Relaxed structures from a DFT study of these cases:
- O in place of one Mo atom 2.3 Å below the Mo/Si-terminated tetragonal MoSi2(110) surface
- O in place of one Mo atom 4.6 Å below the Mo/Si-terminated tetragonal MoSi2(110) surface

They can include metastable forms, forms that only their symmetry keeps from distorting, and reference structures, such as a clean host or a free molecule. Many lattices were held, and may come from another functional. Learned potentials proposed many of the starting structures, and made any amorphous part.

A slab (17 Mo, 1 O and 36 Si atoms), relaxed in rev-vdW-DF2 with the first 18 atoms held:
54
Lattice="7.8727 0 0 -3.9298 6.8142 0 0 0 24.9" pbc="T T F"
Si -0.647 1.121 5.5
Mo 1.969 1.136 5.5
Si 4.585 1.15 5.5
Mo -1.965 3.407 5.5
Si 0.651 3.421 5.5
Si 3.292 3.393 5.5
Si -3.283 5.693 5.5
Si -0.642 5.664 5.5
Mo 1.974 5.678 5.5
Mo 0 0 7.773
Si 2.616 0.014 7.773
Si -1.318 2.286 7.773
Si 1.322 2.257 7.773
Mo 3.938 2.271 7.773
Si -2.612 4.529 7.773
Mo 0.004 4.543 7.773
Si 2.62 4.557 7.773
Si 1.327 6.8 7.773
Si -0.648 1.125 10.042
Mo 1.966 1.134 10.036
Mo -1.961 3.409 10.031
Si 0.653 3.419 10.048
Si -3.281 5.69 10.042
Si -0.643 5.667 10.048
Mo 1.974 5.679 10.048
Si 4.586 1.149 10.053
Si 3.291 3.393 10.053
Mo 0.01 0.006 12.309
Si 2.629 0.017 12.316
Si 1.331 2.267 12.316
Mo 3.94 2.272 12.304
Si 6.549 2.276 12.3
Mo -0.008 4.536 12.314
Si 2.625 4.544 12.344
Si 5.25 4.529 12.3
Si 1.318 6.81 12.344
Mo 1.981 1.142 14.585
Si 7.233 1.108 14.559
Si 0.653 3.421 14.596
Mo 5.897 3.401 14.569
Si -0.642 5.666 14.596
Mo 1.973 5.679 14.577
Si 4.581 5.705 14.559
Si 4.572 1.166 14.692
Si 3.299 3.373 14.693
Mo 0.005 0.003 16.743
Mo -0.034 4.52 16.738
Si 1.206 2.237 16.836
Si 6.492 2.211 16.771
Si 5.166 4.513 16.772
Si -1.388 6.739 16.836
Si 2.56 4.589 16.879
Si 1.324 6.732 16.878
O -1.869 3.462 17.918

A slab (17 Mo, 1 O and 36 Si atoms), relaxed in rev-vdW-DF2 with the first 18 atoms held:
54
Lattice="7.8727 0 0 -3.9298 6.8142 0 0 0 24.9" pbc="T T F"
Si -0.647 1.121 5.5
Mo 1.969 1.136 5.5
Si 4.585 1.15 5.5
Mo -1.965 3.407 5.5
Si 0.651 3.421 5.5
Si 3.292 3.393 5.5
Si -3.283 5.693 5.5
Si -0.642 5.664 5.5
Mo 1.974 5.678 5.5
Mo 0 0 7.773
Si 2.616 0.014 7.773
Si -1.318 2.286 7.773
Si 1.322 2.257 7.773
Mo 3.938 2.271 7.773
Si -2.612 4.529 7.773
Mo 0.004 4.543 7.773
Si 2.62 4.557 7.773
Si 1.327 6.8 7.773
Mo 1.965 1.133 10.036
Si 7.223 1.122 10.044
Mo -1.96 3.409 10.036
Si 0.652 3.419 10.042
Si 3.29 3.393 10.049
Si -0.643 5.665 10.044
Mo 1.972 5.678 10.048
Si 4.589 5.691 10.045
Si 4.586 1.148 10.052
Mo 0.006 0.002 12.316
Si 2.625 0.012 12.301
Si 1.325 2.266 12.301
Mo 3.94 2.271 12.303
Si 6.548 2.274 12.309
Mo -0.005 4.537 12.318
Si 2.627 4.547 12.34
Si 5.249 4.526 12.302
Si 1.321 6.81 12.351
Mo 1.97 1.14 14.546
Si -0.63 1.127 14.597
Si 0.66 3.426 14.585
Mo 5.889 3.385 14.578
Si -0.651 5.653 14.577
Mo 1.974 5.688 14.607
Si 4.591 5.683 14.576
Si 4.558 1.175 14.667
Si 3.296 3.377 14.68
Mo 0.074 0.027 16.747
Mo -0.002 4.537 16.745
Si 2.597 0.046 16.785
Si 1.34 2.266 16.829
Si -1.201 2.406 16.788
Si -2.544 4.62 16.815
Si 1.202 6.705 16.841
Si 2.604 4.596 16.91
O 6.093 1.054 17.705

A slab (17 Mo, 1 O and 36 Si atoms), relaxed in rev-vdW-DF2 with the first 18 atoms held:
54
Lattice="7.8727 0 0 -3.9298 6.8142 0 0 0 24.9" pbc="T T F"
Si -0.647 1.121 5.5
Mo 1.969 1.136 5.5
Si 4.585 1.15 5.5
Mo -1.965 3.407 5.5
Si 0.651 3.421 5.5
Si 3.292 3.393 5.5
Si -3.283 5.693 5.5
Si -0.642 5.664 5.5
Mo 1.974 5.678 5.5
Mo 0 0 7.773
Si 2.616 0.014 7.773
Si -1.318 2.286 7.773
Si 1.322 2.257 7.773
Mo 3.938 2.271 7.773
Si -2.612 4.529 7.773
Mo 0.004 4.543 7.773
Si 2.62 4.557 7.773
Si 1.327 6.8 7.773
Mo 1.97 1.134 10.031
Si 4.592 1.145 10.035
Mo -1.961 3.403 10.017
Si 0.651 3.417 10.043
Si 3.296 3.403 10.048
Mo 1.975 5.676 10.035
Si -0.65 1.134 10.06
Si -3.28 5.687 10.067
Si -0.653 5.665 10.05
Mo -0.004 0.032 12.3
Si 5.25 0.008 12.298
Mo 3.913 2.243 12.267
Si 1.328 2.286 12.312
Mo 0.032 4.56 12.297
Si 2.657 4.552 12.337
Si -1.329 6.792 12.322
Si -1.331 2.327 12.364
Si 5.28 4.485 12.438
O 5.118 4.373 14.307
Si -0.673 1.211 14.571
Mo 1.953 1.163 14.57
Si 4.613 1.247 14.591
Si 3.421 3.429 14.578
Si 0.576 3.479 14.591
Si -0.525 5.744 14.606
Mo 1.999 5.758 14.562
Si -3.348 5.938 14.657
Si -1.387 2.491 16.566
Mo 0.019 0.039 16.806
Si 1.337 2.312 16.849
Mo 3.953 2.32 16.766
Mo 0.015 4.6 16.753
Si 2.652 4.601 16.812
Si 5.281 0.041 16.875
Si 2.62 0.066 16.871
Si -2.604 4.61 17.197

A slab (17 Mo, 1 O and 36 Si atoms), relaxed in rev-vdW-DF2 with the first 18 atoms held:
54
Lattice="7.8727 0 0 -3.9298 6.8142 0 0 0 24.9" pbc="T T F"
Si -0.647 1.121 5.5
Mo 1.969 1.136 5.5
Si 4.585 1.15 5.5
Mo -1.965 3.407 5.5
Si 0.651 3.421 5.5
Si 3.292 3.393 5.5
Si -3.283 5.693 5.5
Si -0.642 5.664 5.5
Mo 1.974 5.678 5.5
Mo 0 0 7.773
Si 2.616 0.014 7.773
Si -1.318 2.286 7.773
Si 1.322 2.257 7.773
Mo 3.938 2.271 7.773
Si -2.612 4.529 7.773
Mo 0.004 4.543 7.773
Si 2.62 4.557 7.773
Si 1.327 6.8 7.773
Mo 1.973 1.141 10.044
Si 4.593 1.149 10.047
Mo -1.963 3.405 10.015
Si 3.289 3.402 10.044
Si -0.648 5.67 10.04
Mo 1.967 5.676 10.047
Si 4.584 5.699 10.045
Si -0.654 1.134 10.069
Si 0.649 3.415 10.05
Si -2.593 4.506 12.22
Si 5.254 0.006 12.315
Si 1.316 2.272 12.326
Mo 3.927 2.268 12.299
Mo 0.007 4.552 12.306
Mo -3.927 6.811 12.311
Si -1.314 6.809 12.333
Si -1.348 2.341 12.436
Si 2.641 4.537 12.364
Mo 1.938 1.125 14.573
Si 4.589 1.221 14.623
Si 0.546 3.446 14.599
Si 3.353 3.379 14.63
Si -0.543 5.716 14.603
Mo 1.974 5.715 14.573
Si -3.408 5.942 14.582
Si 7.144 1.234 14.663
O 5.087 4.342 14.785
Si 5.276 4.432 16.62
Mo 7.849 0.008 16.806
Mo 3.896 2.223 16.818
Mo -0.008 4.546 16.759
Si 1.315 2.259 16.855
Si 6.532 2.289 16.942
Si 2.634 4.559 16.869
Si -1.378 6.776 16.886
Si 1.299 6.778 16.879

A slab (17 Mo, 1 O and 36 Si atoms), relaxed in rev-vdW-DF2 with the first 18 atoms held:
54
Lattice="7.8727 0 0 -3.9298 6.8142 0 0 0 24.9" pbc="T T F"
Si -0.647 1.121 5.5
Mo 1.969 1.136 5.5
Si 4.585 1.15 5.5
Mo -1.965 3.407 5.5
Si 0.651 3.421 5.5
Si 3.292 3.393 5.5
Si -3.283 5.693 5.5
Si -0.642 5.664 5.5
Mo 1.974 5.678 5.5
Mo 0 0 7.773
Si 2.616 0.014 7.773
Si -1.318 2.286 7.773
Si 1.322 2.257 7.773
Mo 3.938 2.271 7.773
Si -2.612 4.529 7.773
Mo 0.004 4.543 7.773
Si 2.62 4.557 7.773
Si 1.327 6.8 7.773
Mo 1.944 1.111 9.999
Mo -1.941 3.424 10.029
Si -0.65 5.684 10.039
Mo 1.962 5.716 10.026
Si -0.641 1.148 10.053
Si 4.576 1.184 10.089
Si 0.688 3.417 10.062
Si 4.572 5.655 10.051
Si 3.309 3.35 10.166
O 3.15 3.24 12.05
Mo 0 0.01 12.308
Si 2.66 0.107 12.307
Si 5.205 0.11 12.321
Si 1.442 2.293 12.303
Si 6.474 2.32 12.313
Si -2.492 4.607 12.325
Mo 0.033 4.595 12.306
Si 2.537 4.818 12.33
Si -0.615 1.154 14.601
Mo 1.991 1.162 14.581
Si 4.575 1.241 14.566
Mo -1.944 3.436 14.567
Si 0.682 3.435 14.577
Si -3.26 5.712 14.606
Si -0.621 5.696 14.611
Mo 1.998 5.709 14.562
Si 3.336 3.392 14.725
Mo 0.033 0.031 16.763
Si 5.284 0.004 16.821
Mo 3.976 2.283 16.841
Mo 0.021 4.56 16.751
Si 2.634 0.039 16.885
Si -1.286 2.318 16.873
Si 1.36 2.271 16.884
Si -2.576 4.536 16.886
Si 2.626 4.613 16.883
